Relaxed surfaces of KInSe2 (I4/mcm)

Miller indices refer to the conventional cell with roughly a = 8.1 Å, c = 6.9 Å. A slab's termination, or an adsorbate's site, needn't be the most stable one. Unless it was free, the lattice is the bulk crystal's, which may come from another functional.

A (110) slab (6 In, 6 K and 12 Se atoms), relaxed in r2SCAN:
24
Lattice="6.7248 0 0 -3.128 5.953 0 0 0 32.8273" pbc="T T F"
K 2.698 4.465 8.131
Se 4.262 1.488 8.644
In 3.317 0.045 10.639
In -1.519 2.931 10.639
Se 1.018 3.496 10.668
Se -2.347 5.433 10.668
Se 4.262 1.488 12.606
K 0.899 1.488 13.538
K 2.698 4.465 13.527
Se -0.665 4.465 14.449
Se 5.943 0.476 16.414
Se 2.58 2.501 16.414
In -1.566 2.98 16.414
In 0.236 5.949 16.414
Se -0.665 4.465 18.378
K 0.899 1.488 19.289
K 2.698 4.465 19.301
Se 4.262 1.488 20.222
In 3.317 0.045 22.189
In -1.519 2.931 22.189
Se 1.018 3.496 22.159
Se -2.347 5.433 22.159
Se 4.262 1.488 24.183
K 2.698 4.465 24.697

A (110) slab (6 In, 6 K and 12 Se atoms), relaxed in r2SCAN with the first 11 atoms held:
24
Lattice="6.7248 0 0 -3.128 5.953 0 0 0 31.9133" pbc="T T F"
Se 4.262 1.488 12.622
K 0.899 1.488 13.536
K 2.698 4.465 13.536
Se -0.665 4.465 14.45
In 3.362 0 16.414
Se 5.942 0.473 16.414
Se 2.581 2.504 16.414
In -1.564 2.977 16.414
Se -0.665 4.465 18.378
K 0.899 1.488 19.292
K 2.698 4.465 19.292
K 0.899 1.488 8.019
K 2.698 4.465 8.019
Se 4.262 1.488 8.546
Se 1.018 3.448 10.581
Se -2.348 5.482 10.581
In 3.375 0.021 10.669
In 5.148 2.955 10.669
Se 4.262 1.488 20.089
Se 0.996 3.461 22.031
Se -2.325 5.468 22.031
In 3.367 0.007 22.128
In 5.156 2.969 22.128
Se 4.262 1.488 24.025

A (100) slab (6 In, 6 K and 12 Se atoms), relaxed in r2SCAN:
24
Lattice="6.9552 0 0 0 8.1399 0 0 0 26.4772" pbc="T T F"
Se 3.478 2.602 7.761
Se 0 5.538 7.761
In 1.739 4.07 9.036
In 5.216 4.07 9.036
K 1.739 0 9.284
K 5.216 0 9.284
Se 0 2.663 10.44
Se 3.478 5.476 10.44
Se 3.478 1.406 11.872
Se 0 6.734 11.872
In 1.739 0 13.239
In 5.216 0 13.239
K 1.739 4.07 13.239
K 5.216 4.07 13.239
Se 0 1.406 14.605
Se 3.478 6.734 14.605
Se 3.478 2.663 16.037
Se 0 5.476 16.037
K 1.739 0 17.193
K 5.216 0 17.193
In 1.739 4.07 17.441
In 5.216 4.07 17.441
Se 0 2.602 18.717
Se 3.478 5.538 18.717

A (301) slab (10 In, 10 K and 20 Se atoms), relaxed in r2SCAN:
40
Lattice="8.1399 0 0 -4.0699 11.1986 0 0 0 28.2585" pbc="T T F"
K 4.263 6.075 7.595
Se 6.5 0.827 7.789
Se -1.186 5.331 8.971
Se -2.721 8.879 9.023
In -0.924 2.903 9.109
In 3.943 10.939 9.622
K 3.868 0.251 9.701
Se 2.609 5.741 10.329
Se 1.152 1.903 10.352
K -0.085 7.821 10.95
In 4.053 7.817 11.019
Se 5.49 2.488 11.587
Se 2.562 9.882 11.593
In 4.07 4.603 12.153
K 0.011 4.645 12.254
Se -1.402 10.427 12.838
Se 5.448 6.708 12.925
K 0.007 1.324 13.473
In 4.069 1.339 13.525
Se 2.703 3.475 14.101
Se 1.367 7.161 14.157
In 0.001 9.296 14.734
K 4.063 9.312 14.785
Se -1.378 3.928 15.334
Se 5.472 0.208 15.42
K 4.059 5.99 16.005
In 0 6.032 16.106
Se 1.507 0.754 16.666
Se -1.421 8.148 16.671
In 0.017 2.819 17.24
K 4.155 2.814 17.308
Se 1.461 4.894 17.93
Se 2.918 8.732 17.906
K 0.202 10.385 18.557
In -3.943 10.895 18.637
In 4.994 7.732 19.149
Se 6.791 1.756 19.235
Se 5.256 5.305 19.288
Se -2.43 9.809 20.469
K -0.193 4.56 20.664

A (211) slab (8 In, 8 K and 16 Se atoms), relaxed in r2SCAN:
32
Lattice="6.7248 0 0 -1.3296 10.6238 0 0 0 26.8483" pbc="T T F"
K 2.945 7.151 7.826
Se 0.673 1.191 8.092
In 3.128 1.815 8.481
Se 4.137 4.039 8.465
Se -0.6 7.351 8.538
Se 2.731 10.147 9.194
K 0.772 4.461 9.361
In 0.135 9.7 9.389
K 5.844 1.911 11.042
In 5.194 7.168 11.006
Se 2.601 6.816 11.249
Se 2.448 2.367 11.796
Se -0.693 9.487 11.866
Se 5.951 5.065 12.366
In 3.36 4.69 12.564
K 2.684 9.987 12.615
K 0.913 7.491 14.233
In 1.566 2.163 14.284
Se 5.7 1.788 14.482
Se 4.29 7.99 14.982
Se 2.478 4.487 15.053
Se 2.325 0.038 15.599
K 5.807 4.943 15.807
In 5.127 10.31 15.843
K 4.154 2.392 17.487
In 3.462 7.777 17.459
Se 0.866 7.33 17.654
Se 4.196 10.126 18.311
Se 0.789 2.814 18.383
In 1.799 5.039 18.367
Se 4.253 5.662 18.756
K 0.651 10.326 19.022
